Relaxed crystal structures

CsNiO2 (Pbca), relaxed in r2SCAN+U:
{"group": "Pbca", "cell": {"a": 5.818, "b": 11.667, "c": 16.625}, "sites": [["Cs", "8c", 0.7511, 0.0081, 0.063], ["Cs", "8c", 0.7966, 0.2569, 0.1871], ["Ni", "8c", 0.2534, 0.0038, 0.1877], ["Ni", "8c", 0.281, 0.2556, 0.0628], ["O", "8c", 0.5613, 0.2739, 0.0142], ["O", "8c", 0.2038, 0.3932, 0.1106], ["O", "8c", 0.2911, 0.1453, 0.1409], ["O", "8c", 0.4644, 0.9873, 0.2691]]}

Ni2VO4F (C2/c), relaxed in r2SCAN+U:
{"group": "I2/a", "cell": {"a": 12.156, "b": 6.559, "c": 9.818, "beta": 106.9}, "sites": [["Ni", "8f", 0.1762, 0.9443, 0.2027], ["Ni", "8f", 0.1027, 0.1213, 0.4627], ["V", "8f", 0.078, 0.6316, 0.3913], ["O", "8f", 0.0542, 0.8297, 0.4949], ["O", "8f", 0.9606, 0.5694, 0.2509], ["O", "8f", 0.1881, 0.6974, 0.3264], ["O", "8f", 0.1222, 0.4266, 0.5012], ["F", "8f", 0.2562, 0.1097, 0.369]]}

Ni2(TeO3)F2 (Pnma), relaxed in r2SCAN+U:
{"group": "Pnma", "cell": {"a": 7.318, "b": 10.153, "c": 5.2}, "sites": [["Ni", "8d", 0.083, 0.0639, 0.2561], ["Te", "4c", 0.3001, 0.25, 0.8154], ["O", "4c", 0.1471, 0.25, 0.1121], ["O", "8d", 0.9642, 0.1166, 0.5875], ["F", "8d", 0.8365, 0.0424, 0.0721]]}

BaNiO2 (P6/mmm), relaxed in r2SCAN+U:
{"group": "P6/mmm", "cell": {"a": 8.692, "c": 5.695}, "sites": [["Ba", "1a", 0, 0, 0], ["Ba", "2d", "1/3", "2/3", 0.5], ["Ba", "3f", 0.5, 0, 0], ["Ni", "6k", 0.2839, 0, 0.5], ["O", "12o", 0.1829, 0.3658, 0.2751]]}

Ni2(PO4)F (C2/c), relaxed in r2SCAN+U:
{"group": "I2/a", "cell": {"a": 11.683, "b": 6.282, "c": 9.774, "beta": 105.63}, "sites": [["Ni", "8f", 0.1899, 0.9792, 0.1974], ["Ni", "8f", 0.097, 0.1437, 0.4505], ["P", "8f", 0.0747, 0.6529, 0.3815], ["O", "8f", 0.0559, 0.8374, 0.4766], ["O", "8f", 0.9589, 0.6038, 0.2664], ["O", "8f", 0.1715, 0.7089, 0.3084], ["O", "8f", 0.1172, 0.4608, 0.4796], ["F", "8f", 0.2636, 0.143, 0.373]]}

Ni2(AsO4)F (Cc), relaxed in r2SCAN+U:
{"group": "Cc", "cell": {"a": 12.88, "b": 6.455, "c": 9.754, "beta": 115.33}, "sites": [["Ni", "4a", 0, 0.1063, 0], ["Ni", "4a", 0.0878, 0.2505, 0.3439], ["Ni", "4a", 0.2114, 0.2988, 0.8927], ["Ni", "4a", 0.3141, 0.1234, 0.2559], ["As", "4a", 0.3193, 0.3836, 0.6805], ["As", "4a", 0.4747, 0.0996, 0.0689], ["O", "4a", 0.0188, 0.2007, 0.4967], ["O", "4a", 0.072, 0.458, 0.7452], ["O", "4a", 0.2143, 0.4393, 0.5081], ["O", "4a", 0.2757, 0.1785, 0.7515], ["O", "4a", 0.3408, 0.4264, 0.3103], ["O", "4a", 0.3463, 0.1588, 0.0723], ["O", "4a", 0.4416, 0.3359, 0.6639], ["O", "4a", 0.4596, 0.0952, 0.4454], ["F", "4a", 0.1115, 0.0669, 0.8973], ["F", "4a", 0.1479, 0.1758, 0.1856]]}

Cs2Ni2O3 (C2/m), relaxed in r2SCAN:
{"group": "C2/m", "cell": {"a": 12.699, "b": 4.793, "c": 5.824, "beta": 102.84}, "sites": [["Cs", "4i", 0.3383, 0, 0.7764], ["Ni", "4i", 0.0212, 0, 0.7097], ["O", "2a", 0, 0, 0], ["O", "4i", 0.1125, 0, 0.5136]]}

Ni2(AsO4)Cl (I41/amd), relaxed in r2SCAN:
{"group": "I4_1/amd", "origin": 2, "cell": {"a": 5.415, "c": 14.517}, "sites": [["Ni", "8c", 0, 0, 0], ["As", "4b", 0, 0.25, 0.375], ["O", "16h", 0, -0.0048, 0.3063], ["Cl", "4a", 0, 0.75, 0.125]]}

Ni2(AsO4)F (Pnnm), relaxed in r2SCAN+U:
{"group": "Pnnm", "cell": {"a": 8.355, "b": 8.347, "c": 5.869}, "sites": [["Ni", "4e", 0, 0, 0.2553], ["Ni", "4g", 0.3656, 0.1302, 0.5], ["As", "4g", 0.2414, 0.2487, 0], ["F", "4g", 0.4074, 0.3673, 0.5], ["O", "4g", 0.4206, 0.3443, 0], ["O", "4g", 0.1014, 0.3942, 0], ["O", "8h", 0.2149, 0.1331, 0.2347]]}

Ni2VO4F (P21/c), relaxed in r2SCAN+U:
{"group": "P2_1/c", "cell": {"a": 5.905, "b": 8.213, "c": 10.198, "beta": 124.9}, "sites": [["Ni", "4e", 0.1037, 0.1347, 0.1266], ["Ni", "4e", 0.2401, 0.0046, 0.4963], ["V", "4e", 0.2758, 0.7402, 0.7528], ["O", "4e", 0.1273, 0.7028, 0.8546], ["O", "4e", 0.1574, 0.5803, 0.1508], ["O", "4e", 0.1752, 0.597, 0.6064], ["O", "4e", 0.3699, 0.2268, 0.6174], ["F", "4e", 0.3692, 0.0926, 0.3655]]}

Ni2(PO4)F (P21/c), relaxed in r2SCAN+U:
{"group": "P2_1/c", "cell": {"a": 12.928, "b": 6.287, "c": 9.705, "beta": 119.15}, "sites": [["Ni", "4e", 0.5965, 0.856, 0.6386], ["Ni", "4e", 0.6876, -0.0017, 0.9887], ["Ni", "4e", 0.8141, 0.0506, 0.5122], ["Ni", "4e", 0.9074, 0.8651, 0.8575], ["P", "4e", 0.9228, 0.1384, 0.3087], ["P", "4e", 0.5772, 0.1558, 0.1962], ["O", "4e", 0.6183, 0.9619, 0.1385], ["O", "4e", 0.6722, 0.2147, 0.3643], ["O", "4e", 0.8244, 0.1956, 0.1432], ["O", "4e", 0.881, 0.9463, 0.3666], ["O", "4e", 0.9433, 0.1755, 0.924], ["O", "4e", 0.5583, 0.1628, 0.5797], ["O", "4e", 0.0373, 0.085, 0.3037], ["O", "4e", 0.4614, 0.1084, 0.1987], ["F", "4e", 0.7289, 0.8321, 0.5711], ["F", "4e", 0.7554, 0.8943, 0.8564]]}

Ni2(PO4)F (P21/c), relaxed in r2SCAN:
{"group": "P2_1/c", "cell": {"a": 5.725, "b": 7.992, "c": 9.95, "beta": 125.1}, "sites": [["Ni", "4e", 0.1081, 0.1355, 0.1318], ["Ni", "4e", 0.2444, 0.0048, 0.4979], ["P", "4e", 0.2663, 0.7386, 0.7448], ["O", "4e", 0.1322, 0.704, 0.8399], ["O", "4e", 0.1627, 0.5906, 0.1563], ["O", "4e", 0.1679, 0.6051, 0.6095], ["O", "4e", 0.405, 0.229, 0.6345], ["F", "4e", 0.3738, 0.1073, 0.3713]]}

Ni4(AsO4)(PO4)F2 (P21/c), relaxed in r2SCAN+U:
{"group": "P2_1/c", "cell": {"a": 12.768, "b": 6.402, "c": 9.64, "beta": 115.54}, "sites": [["Ni", "4e", 0.5982, 0.8599, 0.6213], ["Ni", "4e", 0.692, 0.9926, 0.9703], ["Ni", "4e", 0.8176, 0.0543, 0.5171], ["Ni", "4e", 0.917, 0.8618, 0.874], ["P", "4e", 0.9264, 0.1365, 0.3076], ["As", "4e", 0.5814, 0.1516, 0.1975], ["O", "4e", 0.6278, 0.948, 0.1281], ["O", "4e", 0.6834, 0.2187, 0.373], ["O", "4e", 0.8354, 0.1822, 0.1441], ["O", "4e", 0.8869, 0.9475, 0.3725], ["O", "4e", 0.9415, 0.1775, 0.9189], ["O", "4e", 0.5602, 0.1599, 0.5661], ["O", "4e", 0.0449, 0.0899, 0.3052], ["O", "4e", 0.4572, 0.0928, 0.2105], ["F", "4e", 0.7178, 0.823, 0.5226], ["F", "4e", 0.7528, 0.9145, 0.8107]]}

Ni4VO4(PO4)F2 (P21/c), relaxed in r2SCAN:
{"group": "P2_1/c", "cell": {"a": 12.695, "b": 6.393, "c": 9.548, "beta": 114.54}, "sites": [["Ni", "4e", 0.599, 0.8623, 0.617], ["Ni", "4e", 0.6922, 0.9883, 0.9644], ["Ni", "4e", 0.8183, 0.0611, 0.5201], ["Ni", "4e", 0.9177, 0.8619, 0.8769], ["P", "4e", 0.9274, 0.1348, 0.3089], ["V", "4e", 0.5823, 0.1503, 0.1981], ["O", "4e", 0.6273, 0.9428, 0.1234], ["O", "4e", 0.6858, 0.2214, 0.3759], ["O", "4e", 0.837, 0.1782, 0.1457], ["O", "4e", 0.8871, 0.9467, 0.3756], ["O", "4e", 0.9421, 0.1777, 0.9201], ["O", "4e", 0.5583, 0.1585, 0.5641], ["O", "4e", 0.0461, 0.0878, 0.3049], ["O", "4e", 0.4547, 0.0952, 0.2132], ["F", "4e", 0.716, 0.8266, 0.5117], ["F", "4e", 0.7538, 0.9196, 0.8008]]}

Ni4VO4(PO4)F2 (P21/c), relaxed in r2SCAN+U:
{"group": "P2_1/c", "cell": {"a": 12.776, "b": 6.413, "c": 9.603, "beta": 114.86}, "sites": [["Ni", "4e", 0.5999, 0.8624, 0.619], ["Ni", "4e", 0.6929, 0.9887, 0.9671], ["Ni", "4e", 0.8185, 0.0599, 0.5191], ["Ni", "4e", 0.9178, 0.8617, 0.8755], ["P", "4e", 0.9275, 0.135, 0.3088], ["V", "4e", 0.5818, 0.1505, 0.1982], ["O", "4e", 0.6273, 0.9437, 0.1254], ["O", "4e", 0.685, 0.2207, 0.3755], ["O", "4e", 0.8373, 0.1786, 0.1458], ["O", "4e", 0.8874, 0.9474, 0.3746], ["O", "4e", 0.9421, 0.1781, 0.9194], ["O", "4e", 0.5585, 0.1595, 0.5648], ["O", "4e", 0.0456, 0.0884, 0.3055], ["O", "4e", 0.4549, 0.0951, 0.2116], ["F", "4e", 0.7176, 0.8263, 0.5165], ["F", "4e", 0.7544, 0.9178, 0.8055]]}

Ni4VO4(PO4)F2 (P21), relaxed in r2SCAN+U:
{"group": "P2_1", "cell": {"a": 5.825, "b": 8.127, "c": 10.093, "beta": 124.97}, "sites": [["Ni", "2a", 0.1134, 0.135, 0.8849], ["Ni", "2a", 0.9001, 0.8648, 0.627], ["Ni", "2a", 0.2353, 0.0084, 0.2399], ["Ni", "2a", 0.7501, 0.9996, 0.2456], ["V", "2a", 0.2686, 0.7399, 0.4969], ["P", "2a", 0.7282, 0.2612, -0.0007], ["O", "2a", 0.1225, 0.7028, 0.6017], ["O", "2a", 0.1637, 0.596, 0.348], ["O", "2a", 0.1458, 0.9192, 0.3901], ["O", "2a", 0.6263, 0.726, 0.6284], ["O", "2a", 0.8614, 0.295, 0.9057], ["O", "2a", 0.8243, 0.3935, 0.1317], ["O", "2a", 0.8282, 0.0921, 0.0848], ["O", "2a", 0.4045, 0.2711, 0.8812], ["F", "2a", 0.3736, 0.1093, 0.12], ["F", "2a", 0.6309, 0.9107, 0.3838]]}

Ni4VO4(PO4)F2 (Cc), relaxed in r2SCAN+U:
{"group": "Cc", "cell": {"a": 12.752, "b": 6.399, "c": 9.621, "beta": 115.27}, "sites": [["Ni", "4a", 0, 0.1092, 0], ["Ni", "4a", 0.0818, 0.2632, 0.338], ["Ni", "4a", 0.2064, 0.2922, 0.8826], ["Ni", "4a", 0.3156, 0.1215, 0.2538], ["V", "4a", 0.3144, 0.3888, 0.6744], ["P", "4a", 0.4701, 0.107, 0.0627], ["O", "4a", 0.0104, 0.2088, 0.495], ["O", "4a", 0.0593, 0.4436, 0.727], ["O", "4a", 0.2075, 0.4476, 0.497], ["O", "4a", 0.2691, 0.1732, 0.74], ["O", "4a", 0.3427, 0.4204, 0.3117], ["O", "4a", 0.3517, 0.1607, 0.0667], ["O", "4a", 0.4397, 0.3425, 0.6596], ["O", "4a", 0.4569, 0.0794, 0.4537], ["F", "4a", 0.1112, 0.0583, 0.8979], ["F", "4a", 0.1484, 0.1867, 0.1838]]}
